Relaxed surfaces of TbNi12B6 (R-3m)

Miller indices refer to the conventional cell with roughly a = 9.5 Å, c = 7.4 Å. A slab's termination, or an adsorbate's site, needn't be the most stable one. Unless it was free, the lattice is the bulk crystal's, which may come from another functional.

A (02-21) slab with C added as an adsorbate (24 B, 1 C, 48 Ni and 4 Tb atoms), relaxed in RPBE with the first 39 atoms held:
77
Lattice="7.4308 0 0 2.5177 14.6469 0 0 0 22.6262" pbc="T T F"
Tb 9.928 14.626 6.864
Ni 7.28 4.481 7.237
Ni 8.552 11.85 7.241
Ni 6.963 13.753 7.223
Ni 4.761 1.597 7.34
Ni 5.645 6.4 7.253
Ni 3.65 11.723 7.345
B 3.021 2.542 7.371
Ni 2.395 4.393 7.384
Ni 5.978 8.958 7.388
B 4.237 9.837 7.357
B 6.407 2.746 7.637
Ni 4.797 4.01 7.603
Ni 6.058 11.4 7.589
B 5.052 13.172 7.619
B 3.825 5.793 7.731
B 7.619 10.114 7.712
Ni 2.642 0.59 8.075
Ni 1.039 2.476 8.086
Ni 3.875 7.908 8.115
Ni 2.271 9.822 8.099
B 4.608 0.295 8.843
B 1.064 4.496 8.86
B 5.844 7.629 8.866
B 2.345 11.776 8.854
Ni 7.377 6.221 9.079
Ni 8.632 13.532 9.097
Ni 6.388 1.389 9.197
Ni 2.439 6.076 9.189
Ni 7.658 8.707 9.181
Ni 3.719 13.379 9.19
B 1.004 0.83 9.287
B 2.198 8.128 9.288
Ni 6.574 3.863 9.482
Ni 4.929 5.819 9.495
Ni 7.832 11.193 9.49
Ni 6.182 13.156 9.473
Tb 4.978 10.421 10.039
Tb 3.712 3.165 10.087
Ni 0.817 2.385 10.638
Ni 3.758 7.756 10.636
Ni 2.114 9.714 10.647
Ni 2.491 0.412 10.662
B 6.529 5.484 10.831
B 7.68 12.753 10.837
Ni 4.963 0.225 10.944
Ni 1.096 4.867 10.928
Ni 6.255 7.545 10.914
Ni 2.295 12.19 10.926
Ni 0.044 0.051 11.03
Ni 1.317 7.354 11.054
B 2.896 5.928 11.249
B 6.297 1.844 11.257
B 7.626 9.086 11.266
B 4.061 13.27 11.277
Ni 6.504 3.811 12.009
Ni 4.897 5.756 12.025
Ni 7.647 11.103 12.039
Ni 6.029 12.979 12.031
B 1.069 3.429 12.361
B 4.868 7.803 12.398
B 3.573 0.38 12.455
Ni 3.879 9.554 12.529
B 2.27 10.826 12.487
Ni 2.745 4.541 12.747
Ni 6.292 9.193 12.749
Ni 4.938 1.871 12.801
B 5.668 11.042 12.757
Ni 3.915 11.959 12.782
Ni 7.464 1.69 12.9
Ni 2.48 2.073 12.855
Ni 3.037 7.157 12.871
Ni 8.832 9.09 12.89
Ni 4.176 14.406 12.924
B 4.829 4.049 13.058
Tb 8.68 13.572 13.262
C 3.756 3.149 13.582

A (02-21) slab with C added as an adsorbate (24 B, 1 C, 48 Ni and 4 Tb atoms), relaxed in RPBE with the first 39 atoms held:
77
Lattice="7.4308 0 0 2.5177 14.6469 0 0 0 22.6262" pbc="T T F"
Tb 9.928 14.626 6.864
Ni 7.28 4.481 7.237
Ni 8.552 11.85 7.241
Ni 6.963 13.753 7.223
Ni 4.761 1.597 7.34
Ni 5.645 6.4 7.253
Ni 3.65 11.723 7.345
B 3.021 2.542 7.371
Ni 2.395 4.393 7.384
Ni 5.978 8.958 7.388
B 4.237 9.837 7.357
B 6.407 2.746 7.637
Ni 4.797 4.01 7.603
Ni 6.058 11.4 7.589
B 5.052 13.172 7.619
B 3.825 5.793 7.731
B 7.619 10.114 7.712
Ni 2.642 0.59 8.075
Ni 1.039 2.476 8.086
Ni 3.875 7.908 8.115
Ni 2.271 9.822 8.099
B 4.608 0.295 8.843
B 1.064 4.496 8.86
B 5.844 7.629 8.866
B 2.345 11.776 8.854
Ni 7.377 6.221 9.079
Ni 8.632 13.532 9.097
Ni 6.388 1.389 9.197
Ni 2.439 6.076 9.189
Ni 7.658 8.707 9.181
Ni 3.719 13.379 9.19
B 1.004 0.83 9.287
B 2.198 8.128 9.288
Ni 6.574 3.863 9.482
Ni 4.929 5.819 9.495
Ni 7.832 11.193 9.49
Ni 6.182 13.156 9.473
Tb 4.978 10.421 10.039
Tb 3.712 3.165 10.087
Ni 0.859 2.395 10.637
Ni 3.766 7.774 10.63
Ni 2.122 9.729 10.642
Ni 2.514 0.43 10.651
B 6.493 5.458 10.837
B 7.699 12.767 10.814
Ni 4.985 0.215 10.929
Ni 1.033 4.881 10.943
Ni 6.253 7.503 10.922
Ni 2.301 12.213 10.916
Ni 0.06 0.052 11.055
Ni 1.316 7.37 11.052
B 7.62 9.098 11.249
B 6.352 1.816 11.268
B 2.852 5.958 11.256
B 4.089 13.292 11.267
Ni 6.415 3.767 12.023
Ni 4.814 5.678 12.01
Ni 7.683 11.098 12.026
Ni 6.045 13.025 12.024
B 1.067 3.476 12.417
B 4.87 7.797 12.382
B 2.315 10.827 12.434
B 3.633 0.443 12.468
Ni 2.643 2.211 12.543
Ni 3.946 9.603 12.633
Ni 2.708 4.643 12.741
Ni 5.05 1.857 12.78
B 4.439 3.736 12.767
Ni 6.345 9.103 12.77
Ni 3.851 12.047 12.808
Ni 7.572 1.752 12.891
Ni 3.053 7.185 12.874
Ni 8.87 9.088 12.878
Ni 4.244 14.507 12.902
B 5.524 10.919 13.135
Tb 8.481 13.466 13.411
C 6.628 11.856 13.525

A (02-21) slab (24 B, 48 Ni and 4 Tb atoms), relaxed in RPBE with the first 39 atoms held:
76
Lattice="7.4308 0 0 2.5177 14.6469 0 0 0 22.6262" pbc="T T F"
Tb 9.928 14.626 6.864
Ni 7.28 4.481 7.237
Ni 8.552 11.85 7.241
Ni 6.963 13.753 7.223
Ni 4.761 1.597 7.34
Ni 5.645 6.4 7.253
Ni 3.65 11.723 7.345
B 3.021 2.542 7.371
Ni 2.395 4.393 7.384
Ni 5.978 8.958 7.388
B 4.237 9.837 7.357
B 6.407 2.746 7.637
Ni 4.797 4.01 7.603
Ni 6.058 11.4 7.589
B 5.052 13.172 7.619
B 3.825 5.793 7.731
B 7.619 10.114 7.712
Ni 2.642 0.59 8.075
Ni 1.039 2.476 8.086
Ni 3.875 7.908 8.115
Ni 2.271 9.822 8.099
B 4.608 0.295 8.843
B 1.064 4.496 8.86
B 5.844 7.629 8.866
B 2.345 11.776 8.854
Ni 7.377 6.221 9.079
Ni 8.632 13.532 9.097
Ni 6.388 1.389 9.197
Ni 2.439 6.076 9.189
Ni 7.658 8.707 9.181
Ni 3.719 13.379 9.19
B 1.004 0.83 9.287
B 2.198 8.128 9.288
Ni 6.574 3.863 9.482
Ni 4.929 5.819 9.495
Ni 7.832 11.193 9.49
Ni 6.182 13.156 9.473
Tb 4.978 10.421 10.039
Tb 3.712 3.165 10.087
Ni 0.857 2.396 10.635
Ni 3.763 7.768 10.63
Ni 2.116 9.725 10.645
Ni 2.509 0.43 10.651
B 6.494 5.46 10.836
B 7.685 12.756 10.839
Ni 4.973 0.207 10.939
Ni 1.032 4.88 10.945
Ni 6.252 7.51 10.937
Ni 2.303 12.198 10.931
Ni 0.061 0.056 11.029
Ni 1.315 7.367 11.047
B 6.344 1.809 11.275
B 2.847 5.956 11.261
B 7.627 9.088 11.268
B 4.078 13.293 11.287
Ni 6.419 3.766 12.026
Ni 4.816 5.679 12.011
Ni 7.652 11.11 12.042
Ni 6.046 12.994 12.051
B 1.07 3.474 12.416
B 4.866 7.792 12.396
B 3.638 0.413 12.511
Ni 2.63 2.183 12.533
Ni 3.895 9.576 12.523
B 2.285 10.839 12.488
Ni 2.713 4.626 12.738
Ni 6.296 9.191 12.745
Ni 5.039 1.864 12.783
B 4.456 3.752 12.763
B 5.669 11.043 12.756
Ni 3.929 11.989 12.79
Ni 7.568 1.737 12.884
Ni 3.046 7.183 12.871
Ni 8.844 9.104 12.889
Ni 4.245 14.482 12.903
Tb 8.709 13.612 13.262

A (02-21) slab with CH3 added as an adsorbate (24 B, 1 C, 3 H, 48 Ni and 4 Tb atoms), relaxed in RPBE with the first 39 atoms held:
80
Lattice="7.4308 0 0 2.5177 14.6469 0 0 0 22.6262" pbc="T T F"
Tb 9.928 14.626 6.864
Ni 7.28 4.481 7.237
Ni 8.552 11.85 7.241
Ni 6.963 13.753 7.223
Ni 4.761 1.597 7.34
Ni 5.645 6.4 7.253
Ni 3.65 11.723 7.345
B 3.021 2.542 7.371
Ni 2.395 4.393 7.384
Ni 5.978 8.958 7.388
B 4.237 9.837 7.357
B 6.407 2.746 7.637
Ni 4.797 4.01 7.603
Ni 6.058 11.4 7.589
B 5.052 13.172 7.619
B 3.825 5.793 7.731
B 7.619 10.114 7.712
Ni 2.642 0.59 8.075
Ni 1.039 2.476 8.086
Ni 3.875 7.908 8.115
Ni 2.271 9.822 8.099
B 4.608 0.295 8.843
B 1.064 4.496 8.86
B 5.844 7.629 8.866
B 2.345 11.776 8.854
Ni 7.377 6.221 9.079
Ni 8.632 13.532 9.097
Ni 6.388 1.389 9.197
Ni 2.439 6.076 9.189
Ni 7.658 8.707 9.181
Ni 3.719 13.379 9.19
B 1.004 0.83 9.287
B 2.198 8.128 9.288
Ni 6.574 3.863 9.482
Ni 4.929 5.819 9.495
Ni 7.832 11.193 9.49
Ni 6.182 13.156 9.473
Tb 4.978 10.421 10.039
Tb 3.712 3.165 10.087
Ni 0.854 2.395 10.635
Ni 2.511 0.43 10.652
Ni 3.751 7.748 10.653
Ni 2.094 9.723 10.662
B 6.486 5.46 10.838
B 7.687 12.747 10.84
Ni 4.973 0.204 10.938
Ni 1.031 4.88 10.944
Ni 6.25 7.514 10.934
Ni 2.304 12.199 10.926
Ni 0.06 0.054 11.031
Ni 1.317 7.372 11.042
B 6.345 1.809 11.274
B 2.846 5.956 11.264
B 7.626 9.084 11.275
B 4.089 13.294 11.28
Ni 6.412 3.773 12.027
Ni 4.803 5.705 12.02
Ni 7.674 11.083 12.047
Ni 6.058 12.976 12.057
B 1.074 3.47 12.41
B 4.868 7.804 12.387
B 3.643 0.408 12.509
Ni 2.631 2.177 12.536
Ni 3.916 9.601 12.501
B 2.293 10.845 12.486
Ni 2.721 4.61 12.726
Ni 5.04 1.862 12.782
B 4.465 3.751 12.769
Ni 6.298 9.189 12.752
B 5.658 11.034 12.752
Ni 3.924 12.002 12.79
Ni 7.571 1.738 12.883
Ni 3.019 7.208 12.93
Ni 4.252 14.478 12.901
Ni 8.859 9.082 12.956
Tb 8.709 13.615 13.26
C 1.773 7.817 14.521
H 8.25 7.305 14.7
H 2.573 7.052 14.765
H 1.93 8.615 15.262

A (02-21) slab with CH3 added as an adsorbate (24 B, 1 C, 3 H, 48 Ni and 4 Tb atoms), relaxed in RPBE with the first 39 atoms held:
80
Lattice="7.4308 0 0 2.5177 14.6469 0 0 0 22.6262" pbc="T T F"
Tb 9.928 14.626 6.864
Ni 7.28 4.481 7.237
Ni 8.552 11.85 7.241
Ni 6.963 13.753 7.223
Ni 4.761 1.597 7.34
Ni 5.645 6.4 7.253
Ni 3.65 11.723 7.345
B 3.021 2.542 7.371
Ni 2.395 4.393 7.384
Ni 5.978 8.958 7.388
B 4.237 9.837 7.357
B 6.407 2.746 7.637
Ni 4.797 4.01 7.603
Ni 6.058 11.4 7.589
B 5.052 13.172 7.619
B 3.825 5.793 7.731
B 7.619 10.114 7.712
Ni 2.642 0.59 8.075
Ni 1.039 2.476 8.086
Ni 3.875 7.908 8.115
Ni 2.271 9.822 8.099
B 4.608 0.295 8.843
B 1.064 4.496 8.86
B 5.844 7.629 8.866
B 2.345 11.776 8.854
Ni 7.377 6.221 9.079
Ni 8.632 13.532 9.097
Ni 6.388 1.389 9.197
Ni 2.439 6.076 9.189
Ni 7.658 8.707 9.181
Ni 3.719 13.379 9.19
B 1.004 0.83 9.287
B 2.198 8.128 9.288
Ni 6.574 3.863 9.482
Ni 4.929 5.819 9.495
Ni 7.832 11.193 9.49
Ni 6.182 13.156 9.473
Tb 4.978 10.421 10.039
Tb 3.712 3.165 10.087
Ni 2.508 0.434 10.644
Ni 3.762 7.768 10.629
Ni 2.114 9.721 10.645
Ni 0.817 2.37 10.687
B 6.492 5.457 10.836
B 7.696 12.762 10.846
Ni 4.967 0.221 10.939
Ni 1.03 4.877 10.942
Ni 6.251 7.509 10.938
Ni 2.308 12.192 10.927
Ni 0.062 0.042 11.014
Ni 1.313 7.364 11.048
B 6.335 1.786 11.296
B 2.846 5.959 11.257
B 7.626 9.088 11.268
B 4.089 13.286 11.279
Ni 6.414 3.763 12.011
Ni 4.813 5.674 12.007
Ni 7.656 11.105 12.036
Ni 6.06 12.992 12.051
B 1.086 3.471 12.398
B 4.866 7.79 12.397
B 3.649 0.408 12.504
Ni 2.651 2.183 12.534
Ni 3.891 9.572 12.525
B 2.283 10.84 12.488
B 4.44 3.745 12.742
Ni 2.708 4.628 12.736
Ni 6.294 9.193 12.742
B 5.678 11.047 12.756
Ni 3.933 11.987 12.782
Ni 5.072 1.849 12.879
Ni 3.045 7.181 12.871
Ni 8.843 9.101 12.889
Ni 4.269 14.48 12.888
Ni 7.551 1.719 12.961
Tb 8.738 13.667 13.272
C 6.44 1.411 14.69
H 5.506 1.928 14.999
H 7.248 2.011 15.152
H 6.444 0.454 15.268

A (02-21) slab with CH3 added as an adsorbate (24 B, 1 C, 3 H, 48 Ni and 4 Tb atoms), relaxed in RPBE with the first 39 atoms held:
80
Lattice="7.4308 0 0 2.5177 14.6469 0 0 0 22.6262" pbc="T T F"
Tb 9.928 14.626 6.864
Ni 7.28 4.481 7.237
Ni 8.552 11.85 7.241
Ni 6.963 13.753 7.223
Ni 4.761 1.597 7.34
Ni 5.645 6.4 7.253
Ni 3.65 11.723 7.345
B 3.021 2.542 7.371
Ni 2.395 4.393 7.384
Ni 5.978 8.958 7.388
B 4.237 9.837 7.357
B 6.407 2.746 7.637
Ni 4.797 4.01 7.603
Ni 6.058 11.4 7.589
B 5.052 13.172 7.619
B 3.825 5.793 7.731
B 7.619 10.114 7.712
Ni 2.642 0.59 8.075
Ni 1.039 2.476 8.086
Ni 3.875 7.908 8.115
Ni 2.271 9.822 8.099
B 4.608 0.295 8.843
B 1.064 4.496 8.86
B 5.844 7.629 8.866
B 2.345 11.776 8.854
Ni 7.377 6.221 9.079
Ni 8.632 13.532 9.097
Ni 6.388 1.389 9.197
Ni 2.439 6.076 9.189
Ni 7.658 8.707 9.181
Ni 3.719 13.379 9.19
B 1.004 0.83 9.287
B 2.198 8.128 9.288
Ni 6.574 3.863 9.482
Ni 4.929 5.819 9.495
Ni 7.832 11.193 9.49
Ni 6.182 13.156 9.473
Tb 4.978 10.421 10.039
Tb 3.712 3.165 10.087
Ni 3.763 7.767 10.63
Ni 2.112 9.723 10.644
Ni 2.488 0.409 10.685
Ni 0.835 2.382 10.662
B 6.489 5.45 10.837
B 7.676 12.755 10.842
Ni 4.968 0.206 10.932
Ni 1.029 4.88 10.941
Ni 6.25 7.506 10.939
Ni 2.3 12.195 10.931
Ni 0.054 0.054 11.014
Ni 1.313 7.365 11.047
B 6.358 1.788 11.299
B 2.849 5.958 11.256
B 7.621 9.09 11.266
B 4.054 13.306 11.326
Ni 6.426 3.748 12.025
Ni 4.816 5.667 12.014
Ni 7.645 11.115 12.043
Ni 6.03 13.013 12.047
B 1.074 3.48 12.403
B 4.866 7.783 12.399
B 3.64 0.418 12.494
Ni 2.649 2.212 12.515
Ni 3.88 9.553 12.52
B 2.275 10.836 12.489
Ni 2.699 4.646 12.745
Ni 6.288 9.194 12.741
Ni 5.027 1.866 12.769
B 4.431 3.743 12.764
B 5.69 11.054 12.761
Ni 3.937 11.953 12.771
Ni 3.042 7.179 12.871
Ni 8.834 9.1 12.887
Ni 7.586 1.73 12.963
Ni 4.239 14.501 12.996
Tb 8.763 13.641 13.249
C 0.633 0.565 14.71
H 0.45 1.611 15.048
H 1.619 0.3 15.14
H 9.855 14.609 15.305
